Relaxed surfaces of In2ZnSnAs4 (I-4)

Miller indices refer to the conventional cell with roughly a = 6.0 Å, c = 11.9 Å. A slab's termination, or an adsorbate's site, needn't be the most stable one. Unless it was free, the lattice is the bulk crystal's, which may come from another functional.

A (001) slab (24 As, 12 In, 6 Sn and 6 Zn atoms), relaxed in r2SCAN+rVV10 with the first 28 atoms held:
48
Lattice="8.4431 0 0 0 8.4431 0 0 0 32.1873" pbc="T T F"
As 4.329 2.125 11.704
As 8.336 2.096 11.704
As 0.107 6.347 11.704
As 4.114 6.318 11.704
In 2.111 2.111 13.119
Zn 6.332 2.111 13.119
Zn 2.111 6.332 13.119
In 6.332 6.332 13.119
As 6.318 0.107 14.535
As 6.347 4.114 14.535
As 2.096 4.329 14.535
As 2.125 8.336 14.535
In 0 0 16.094
Sn 4.222 0 16.094
Sn 0 4.222 16.094
In 4.222 4.222 16.094
As 0.107 2.125 17.653
As 4.114 2.096 17.653
As 4.329 6.347 17.653
As 8.336 6.318 17.653
Zn 2.111 2.111 19.068
In 6.332 2.111 19.068
In 2.111 6.332 19.068
Zn 6.332 6.332 19.068
As 2.096 0.107 20.484
As 2.125 4.114 20.484
As 6.318 4.329 20.484
As 6.347 8.336 20.484
In 6.332 2.111 6.471
Zn 6.332 6.332 8.28
As 2.101 0.864 8.497
As 2.12 3.358 8.497
As 6.374 0.165 8.602
As 6.291 4.056 8.602
Sn 0.113 0.081 10.134
In 4.13 0.069 10.116
Sn 4.109 4.141 10.134
In 0.092 4.153 10.116
Sn 0.026 0.068 22.046
Sn 4.196 4.153 22.046
In 4.192 0.077 22.078
In 0.03 4.144 22.078
As 3.853 6.287 23.657
As 0.369 6.378 23.657
As 0.206 2.064 23.751
Zn 6.332 2.111 23.802
As 4.015 2.158 23.751
In 6.332 6.332 23.844

A (100) slab (16 As, 8 In, 4 Sn and 4 Zn atoms), relaxed in r2SCAN+rVV10:
32
Lattice="5.9702 0 0 0 11.8982 0 0 0 26.4523" pbc="T T F"
As 4.939 9.575 7.099
As 0.669 7.769 7.192
In 2.834 8.688 8.64
Sn 5.579 5.852 8.815
In 5.603 11.282 8.96
Zn 3.727 3.862 9.158
As 4.483 1.592 9.999
As 1.566 4.53 10.081
As 4.415 7.525 10.441
As 1.584 10.323 10.366
Sn 3.044 0.119 11.706
In 0.108 2.992 11.664
Zn 5.907 9.001 11.694
In 2.881 5.985 11.844
As 1.314 7.601 13.183
As 4.511 10.379 13.162
As 1.671 1.652 13.27
As 4.444 4.43 13.29
In 0.104 0.036 14.609
Sn 5.912 6.069 14.746
Zn 3.048 3.052 14.758
In 2.877 8.942 14.788
As 4.54 1.576 16.011
As 1.401 4.373 16.087
As 1.419 10.479 16.371
As 4.472 7.541 16.453
Zn 5.228 9.812 17.295
In 3.352 5.333 17.492
Sn 3.376 11.801 17.637
In 0.151 2.739 17.813
As 2.316 1.82 19.26
As 4.016 3.626 19.353

A (001) slab (12 As, 6 In, 3 Sn and 3 Zn atoms), relaxed in r2SCAN+rVV10 with the first 12 atoms held:
24
Lattice="5.9702 0 0 0 5.9702 0 0 0 30.7717" pbc="T T F"
As 4.412 1.407 11.704
As 1.558 4.564 11.704
Zn 2.985 0 13.119
In 0 2.985 13.119
As 1.579 1.427 14.535
As 4.392 4.543 14.535
In 0 0 16.094
Sn 2.985 2.985 16.094
As 4.543 1.579 17.653
As 1.427 4.392 17.653
In 2.985 0 19.068
Zn 0 2.985 19.068
In 2.985 0 6.391
Zn 0 2.985 8.169
As 1.605 1.363 8.505
As 4.365 4.608 8.505
Sn 0 0 10.151
In 2.985 2.985 10.159
As 1.374 1.609 20.451
As 4.596 4.362 20.451
Sn 0 0 22.033
In 2.985 2.985 22.089
As 3.873 0.855 23.547
As 2.097 5.116 23.547

A (110) slab (12 As, 6 In, 3 Sn and 3 Zn atoms), relaxed in r2SCAN+rVV10 with the first 8 atoms held:
24
Lattice="7.2947 0 0 -2.4086 6.8856 0 0 0 25.0155" pbc="T T F"
In 3.647 0 11.406
As 6.085 0.99 11.421
Zn -1.204 3.443 11.406
As 1.11 4.258 11.392
As 4.944 4.274 13.41
Sn 0 0 13.517
In 2.443 3.443 13.517
As 2.485 0.807 13.624
As 6.132 0.7 6.884
As 1.392 4.338 7.05
In -0.877 3.152 7.621
Zn 1.634 6.693 7.675
In 7.235 0.039 9.16
As 2.469 0.833 9.221
Sn 2.448 3.452 9.236
As 4.91 4.298 9.443
As 5.933 0.817 15.627
In 6.078 3.445 15.643
Zn 3.563 0.091 15.721
As 1.213 4.488 15.671
Sn 2.73 3.228 17.31
In -2.064 6.677 17.283
As 2.667 0.759 17.979
As 5.029 4.159 18.03

A (102) slab (20 As, 10 In, 5 Sn and 5 Zn atoms), relaxed in r2SCAN+rVV10 with the first 8 atoms held:
40
Lattice="5.9702 0 0 0 16.8564 0 0 0 22.9767" pbc="T T F"
As 4.543 4.187 11.384
In 2.985 2.07 11.496
Sn 2.985 6.284 11.496
As 4.392 8.488 11.5
Zn 2.985 10.498 11.496
As 4.412 12.494 11.505
In 2.985 14.712 11.496
As 4.564 16.823 11.593
As 4.77 4.177 7.003
As 4.644 8.459 7.013
As 4.558 12.693 7.03
As 4.661 16.733 7.094
In 3.41 2.09 7.728
In 3.407 6.231 7.724
Zn 3.433 14.746 7.746
Sn 3.36 10.564 7.769
Zn 5.822 4.163 9.238
In 5.912 12.662 9.318
As 1.561 14.728 9.279
Sn 5.968 16.828 9.339
As 1.378 2.201 9.395
As 1.394 6.128 9.389
In 5.961 8.36 9.363
As 1.496 10.525 9.529
As 1.501 10.451 13.46
As 1.384 1.94 13.603
Sn 0.01 12.583 13.625
As 1.364 14.828 13.6
In 5.95 4.198 13.654
As 1.579 6.292 13.708
In 5.873 8.34 13.728
Zn 5.867 16.82 13.701
Sn 3.382 2.107 15.223
In 3.383 14.737 15.233
Zn 3.448 6.28 15.267
In 3.387 10.38 15.27
As 4.704 0.019 15.912
As 4.71 12.581 15.928
As 4.594 4.233 15.95
As 4.621 8.251 16.034

A (121) slab (16 As, 8 In, 4 Sn and 4 Zn atoms), relaxed in r2SCAN+rVV10 with the first 12 atoms held:
32
Lattice="7.2947 0 0 0.0345 11.1579 0 0 0 24.4703" pbc="T T F"
Zn 6.09 5.583 10.426
As 3.776 4.834 10.748
In 4.886 9.568 11.078
As 2.385 8.839 11.491
In 3.647 2.396 11.729
As 1.209 1.474 12.09
Sn 2.443 6.381 12.38
As 7.253 5.593 12.587
Zn 1.239 10.367 13.032
As 6.22 9.618 13.353
In 7.295 3.194 13.683
As 4.793 2.466 14.096
As 2.253 7.261 7.252
Sn 4.294 8.774 7.723
As 1.081 0.112 7.857
Zn 3.372 0.215 8.38
As 7.006 4.071 8.66
In 2.013 5.214 8.822
In 1.121 8.913 9.086
As 6.032 7.822 9.436
Sn 0.137 1.718 9.695
As 4.93 0.862 10.038
In 6.094 7.225 14.427
As 3.597 6.19 14.769
Sn 5.021 11.149 15.016
As 2.548 10.412 15.148
Zn 3.098 3.772 15.246
In 1.984 7.982 15.842
As 0.947 3.406 16.185
In 0.899 0.842 16.393
As 6.913 7.987 16.918
As 6.296 10.384 17.244

A (114) slab (20 As, 10 In, 5 Sn and 5 Zn atoms), relaxed in r2SCAN+rVV10 with the first 16 atoms held:
40
Lattice="8.4431 0 0 4.2216 10.3285 0 0 0 25.4694" pbc="T T F"
As 6.318 7.839 10.881
Zn 6.332 10.292 10.884
In 10.554 10.292 10.884
As 10.568 7.664 11.005
As 4.114 0.767 12.05
As 8.55 0.791 12.033
In 4.222 3.402 12.1
Sn 8.443 3.402 12.1
As 2.096 4.388 13.313
In 6.332 6.841 13.316
Zn 10.554 6.841 13.316
As 6.347 4.213 13.436
As 4.114 7.645 14.481
As 8.55 7.668 14.465
In 4.222 10.28 14.532
Sn 8.443 10.28 14.532
Sn 8.655 10.246 6.698
As 9.396 7.609 7.047
As 3.419 7.591 7.111
In 4.154 10.007 7.839
As 6.225 0.977 8.403
As 2.315 0.527 8.451
In 2.106 3.077 8.846
Zn 6.406 3.271 8.935
As 4.314 4.282 9.547
In 8.518 7.093 9.497
As 8.413 4.356 9.601
Sn 4.156 6.929 9.608
As 6.31 1.117 15.695
As 2.134 0.948 15.771
In 2.081 3.711 15.903
Zn 6.404 3.777 15.9
Sn 4.312 6.698 16.993
In 8.361 6.659 17.016
As 4.341 4.134 17.134
As 8.36 4.07 17.264
Zn 6.345 9.545 17.32
In 10.553 9.545 17.358
As 10.603 7.362 18.492
As 6.303 7.582 18.49

A (211) slab (16 As, 8 In, 4 Sn and 4 Zn atoms), relaxed in r2SCAN+rVV10 with the first 12 atoms held:
32
Lattice="7.2947 0 0 -0.0345 11.1579 0 0 0 24.514" pbc="T T F"
As 3.518 3.226 10.536
Zn 1.204 3.985 10.831
As 2.467 10.348 11.267
In 0 0 11.482
As 1.199 6.262 11.746
In 6.056 7.172 12.134
As 0.041 2.48 12.38
Sn 4.852 3.187 12.785
As 5.927 9.599 13.141
Zn 3.613 10.359 13.436
As 4.91 5.564 13.872
In 2.409 6.374 14.088
As 2.124 11.061 7.268
As 1.423 8.712 7.677
Sn 0.263 1.454 8.145
As 0.374 4.009 8.371
Zn 6.521 8.791 8.66
As 5.834 11.037 9.198
In 5.32 4.648 9.287
In 3.441 0.797 9.489
As 4.943 7.233 9.681
Sn 2.372 8.026 10.089
As 3.512 1.553 14.279
In 1.075 2.6 14.844
As 2.416 8.837 14.907
Sn 0.008 9.622 15.455
Zn 6.539 5.969 15.667
As 1.351 4.908 15.979
In 4.958 0.82 16.316
As 0.244 0.83 16.624
In 4.154 9.297 16.785
As 6.289 7.882 17.141
